Relaxed structures from a DFT study of Hf on Si's site next to interstitial H in SiO2 (P3221)

They can include metastable forms, forms that only their symmetry keeps from distorting, and reference structures, such as a clean host or a free molecule. Many lattices were held, and may come from another functional. Learned potentials proposed many of the starting structures, and made any amorphous part.

A supercell with the defect (1 H, 1 Hf, 48 O and 23 Si atoms, charge -1), relaxed in r2SCAN:
73
Lattice="0 -8.5203 -5.416 0 8.5203 -5.416 9.8384 0 -5.416" pbc="T T T"
O 8.132 0.629 -13.752
O 6.306 -1.208 -13.258
O 8.703 3.149 -13.272
Si 7.154 0.003 -12.623
Si 9.662 4.274 -12.64
Hf 9.614 -4.411 -12.521
O 6.047 1.082 -12.139
O 8.738 5.402 -11.959
O 8.518 -2.982 -11.804
H 9.594 -6.161 -11.74
O 3.407 -0.611 -11.552
O 5.596 3.59 -11.472
O 8.044 -0.484 -11.357
Si 3.856 -1.995 -10.883
Si 6.115 2.162 -10.934
Si 8.716 6.568 -10.847
Si 8.616 -1.847 -10.688
O 7.669 2.247 -10.54
O 5.309 -1.792 -10.21
O 7.685 -6.011 -10.147
O 2.764 2.328 -10.124
O 2.829 -2.425 -9.725
O 5.258 1.689 -9.652
O 7.72 6.087 -9.669
O 0.341 1.779 -9.57
O 7.735 -2.33 -9.415
Si 8.525 1.918 -9.207
Si 1.348 -2.261 -9.103
Si 8.701 -6.523 -8.991
Si 3.785 1.919 -8.997
Si 6.245 6.242 -9.044
Si 6.203 -2.226 -8.937
O 0.842 -3.678 -8.591
O 8.069 0.519 -8.512
O 5.72 4.84 -8.454
O 5.693 -3.638 -8.352
O 3.335 0.543 -8.28
O 8.29 3.127 -8.211
O 3.782 -5.378 -7.929
O 1.395 -1.188 -7.881
O 6.142 -1.114 -7.764
O 3.903 3.056 -7.838
Si 7.193 0.009 -7.253
Si 4.823 4.237 -7.255
Si 4.707 -4.264 -7.227
Si 2.298 -0.041 -7.197
O 1.56 -7.329 -6.575
O 3.812 -3.094 -6.582
O 1.326 1.1 -6.592
O 6.324 1.19 -6.595
O 3.891 5.386 -6.612
O 8.171 -0.597 -6.115
O 0.778 3.62 -6.1
O 5.78 3.692 -6.07
O 3.181 -0.63 -5.978
O 1.243 -4.582 -5.783
Si 1.252 -6.177 -5.428
Si 3.747 -2.012 -5.384
Si 1.252 2.231 -5.434
Si 6.254 2.295 -5.427
O 5.227 -1.771 -4.778
O 2.719 2.469 -4.81
O 0.346 6.845 -4.83
O 0.296 -1.639 -4.734
O 0.237 1.759 -4.265
O 5.209 1.805 -4.302
O 2.768 -2.499 -4.2
Si 3.747 2.002 -3.659
Si 1.298 -2.218 -3.593
O 0.733 -3.586 -2.961
O 3.29 0.59 -3.044
O 1.421 -1.126 -2.404
Si 2.401 0.021 -1.815

A supercell with the defect (1 H, 1 Hf, 48 O and 23 Si atoms, charge -1), relaxed in HSE06:
73
Lattice="0 -8.5203 -5.416 0 8.5203 -5.416 9.8384 0 -5.416" pbc="T T T"
O 8.141 0.635 -13.739
O 6.318 -1.203 -13.267
O 8.708 3.156 -13.28
Si 7.162 0.002 -12.622
Si 9.665 4.272 -12.639
Hf 9.628 -4.411 -12.518
O 6.056 1.074 -12.135
O 8.741 5.39 -11.95
O 8.535 -2.992 -11.794
H 9.591 -6.163 -11.743
O 3.413 -0.622 -11.572
O 5.603 3.58 -11.487
O 8.045 -0.496 -11.36
Si 3.852 -1.998 -10.888
Si 6.115 2.157 -10.938
Si 8.71 6.562 -10.85
Si 8.612 -1.854 -10.686
O 7.661 2.245 -10.533
O 5.294 -1.789 -10.201
O 7.674 -6.02 -10.135
O 2.749 2.321 -10.103
O 2.813 -2.419 -9.744
O 5.247 1.692 -9.665
O 7.704 6.088 -9.685
O 0.33 1.778 -9.576
O 7.72 -2.333 -9.425
Si 8.53 1.92 -9.211
Si 1.343 -2.251 -9.106
Si 8.698 -6.521 -8.988
Si 3.787 1.922 -8.993
Si 6.241 6.247 -9.045
Si 6.196 -2.22 -8.938
O 0.849 -3.66 -8.575
O 8.069 0.531 -8.506
O 5.725 4.849 -8.447
O 5.687 -3.625 -8.345
O 3.354 0.551 -8.266
O 8.323 3.135 -8.224
O 3.787 -5.367 -7.937
O 1.405 -1.171 -7.897
O 6.147 -1.105 -7.772
O 3.916 3.061 -7.845
Si 7.199 0.008 -7.255
Si 4.834 4.235 -7.254
Si 4.711 -4.263 -7.226
Si 2.309 -0.039 -7.199
O 1.561 -7.338 -6.559
O 3.817 -3.107 -6.565
O 1.343 1.1 -6.592
O 6.333 1.179 -6.583
O 3.904 5.375 -6.603
O 8.176 -0.61 -6.131
O 0.778 3.609 -6.108
O 5.793 3.68 -6.081
O 3.178 -0.645 -5.984
O 1.249 -4.598 -5.787
Si 1.25 -6.184 -5.422
Si 3.74 -2.019 -5.378
Si 1.252 2.227 -5.438
Si 6.252 2.288 -5.425
O 5.21 -1.77 -4.764
O 2.708 2.477 -4.802
O 0.33 6.844 -4.822
O 0.282 -1.639 -4.72
O 0.232 1.747 -4.284
O 5.193 1.809 -4.314
O 2.753 -2.497 -4.202
Si 3.741 2.013 -3.66
Si 1.291 -2.211 -3.588
O 3.282 0.609 -3.039
O 0.732 -3.575 -2.949
O 1.422 -1.115 -2.41
Si 2.402 0.024 -1.815

A supercell with the defect (1 H, 1 Hf, 48 O and 23 Si atoms, charge -1), relaxed in PBEsol:
73
Lattice="0 -8.5203 -5.416 0 8.5203 -5.416 9.8384 0 -5.416" pbc="T T T"
O 8.128 0.611 -13.775
O 8.677 3.14 -13.256
O 6.29 -1.218 -13.239
Si 7.149 0.007 -12.624
Si 9.653 4.273 -12.641
Hf 9.614 -4.397 -12.517
O 6.038 1.098 -12.149
O 8.723 5.416 -11.974
O 8.51 -2.967 -11.82
H 9.587 -6.145 -11.708
O 3.4 -0.584 -11.524
O 5.598 3.613 -11.455
O 8.049 -0.459 -11.345
Si 3.859 -1.988 -10.883
Si 6.121 2.173 -10.928
Si 8.722 6.575 -10.842
Si 8.623 -1.836 -10.688
O 7.684 2.264 -10.539
O 7.703 -5.998 -10.17
O 5.33 -1.785 -10.228
O 2.776 2.332 -10.161
O 2.85 -2.442 -9.705
O 5.271 1.685 -9.636
O 0.362 1.782 -9.552
O 7.742 6.075 -9.645
O 7.755 -2.34 -9.403
Si 8.53 1.91 -9.194
Si 1.353 -2.272 -9.102
Si 8.704 -6.525 -8.995
Si 3.778 1.916 -9.008
Si 6.251 6.236 -9.041
Si 6.21 -2.237 -8.94
O 0.832 -3.701 -8.607
O 8.071 0.492 -8.521
O 5.719 4.819 -8.47
O 5.695 -3.665 -8.375
O 3.328 0.526 -8.299
O 8.288 3.108 -8.174
O 3.766 -5.392 -7.913
O 1.382 -1.209 -7.861
O 3.873 3.052 -7.833
O 6.128 -1.133 -7.749
Si 7.184 0.003 -7.25
Si 4.807 4.237 -7.26
Si 4.704 -4.265 -7.231
Si 2.291 -0.043 -7.197
O 1.531 -7.313 -6.607
O 3.803 -3.078 -6.605
O 1.306 1.106 -6.606
O 6.301 1.197 -6.613
O 3.872 5.405 -6.635
O 8.164 -0.577 -6.09
O 0.776 3.636 -6.086
O 5.763 3.707 -6.057
O 3.182 -0.608 -5.962
O 1.25 -4.549 -5.785
Si 1.241 -6.159 -5.44
Si 3.755 -2.006 -5.386
Si 1.253 2.234 -5.432
Si 6.254 2.299 -5.43
O 5.249 -1.762 -4.793
O 2.736 2.474 -4.826
O 0.367 6.857 -4.842
O 0.314 -1.624 -4.746
O 5.229 1.791 -4.283
O 2.788 -2.512 -4.189
O 0.252 1.748 -4.248
Si 3.751 1.992 -3.657
Si 1.304 -2.228 -3.596
O 3.29 0.564 -3.058
O 0.728 -3.61 -2.983
O 1.412 -1.148 -2.383
Si 2.391 0.021 -1.813

A supercell with the defect (1 H, 1 Hf, 48 O and 23 Si atoms, charge -1), relaxed in RPBE:
73
Lattice="0 -8.5203 -5.416 0 8.5203 -5.416 9.8384 0 -5.416" pbc="T T T"
O 8.126 0.598 -13.796
O 6.274 -1.219 -13.23
O 8.664 3.135 -13.249
Si 7.147 0.011 -12.628
Si 9.648 4.274 -12.642
Hf 9.613 -4.396 -12.521
O 6.038 1.113 -12.153
O 8.712 5.425 -11.98
O 8.493 -2.954 -11.842
H 9.596 -6.131 -11.694
O 3.392 -0.572 -11.512
O 5.608 3.636 -11.439
O 8.059 -0.443 -11.347
Si 3.857 -1.983 -10.879
Si 6.13 2.185 -10.921
Si 8.724 6.578 -10.834
Si 8.63 -1.833 -10.698
O 7.701 2.277 -10.54
O 7.709 -5.982 -10.183
O 5.345 -1.785 -10.244
O 2.796 2.325 -10.19
O 2.868 -2.438 -9.679
O 5.285 1.682 -9.623
O 7.758 6.058 -9.624
O 0.373 1.777 -9.544
O 7.772 -2.354 -9.405
Si 8.535 1.908 -9.184
Si 1.355 -2.273 -9.099
Si 8.704 -6.525 -9
Si 3.776 1.909 -9.014
Si 6.253 6.233 -9.038
Si 6.219 -2.248 -8.948
O 0.837 -3.715 -8.633
O 8.083 0.479 -8.514
O 5.701 4.813 -8.476
O 5.705 -3.687 -8.391
O 3.313 0.51 -8.315
O 8.26 3.099 -8.158
O 3.759 -5.4 -7.896
O 1.357 -1.219 -7.839
O 3.839 3.048 -7.83
O 6.125 -1.146 -7.748
Si 4.781 4.236 -7.26
Si 4.707 -4.264 -7.23
Si 2.278 -0.042 -7.193
Si 7.178 -0.001 -7.245
O 1.504 -7.316 -6.626
O 3.803 -3.063 -6.621
O 1.29 1.113 -6.604
O 6.279 1.196 -6.62
O 3.837 5.407 -6.638
O 8.156 -0.563 -6.065
O 0.779 3.653 -6.077
O 3.186 -0.591 -5.954
O 5.742 3.714 -6.048
O 1.263 -4.539 -5.784
Si 1.242 -6.157 -5.447
Si 3.766 -1.997 -5.39
Si 1.259 2.245 -5.425
Si 6.249 2.301 -5.43
O 0.381 6.871 -4.85
O 5.27 -1.748 -4.807
O 0.333 -1.626 -4.766
O 2.755 2.487 -4.835
O 5.244 1.777 -4.265
O 2.809 -2.518 -4.181
O 0.27 1.756 -4.221
Si 3.755 1.986 -3.653
Si 1.312 -2.239 -3.602
O 3.284 0.55 -3.069
O 0.731 -3.629 -2.996
O 1.396 -1.161 -2.378
Si 2.379 0.015 -1.815
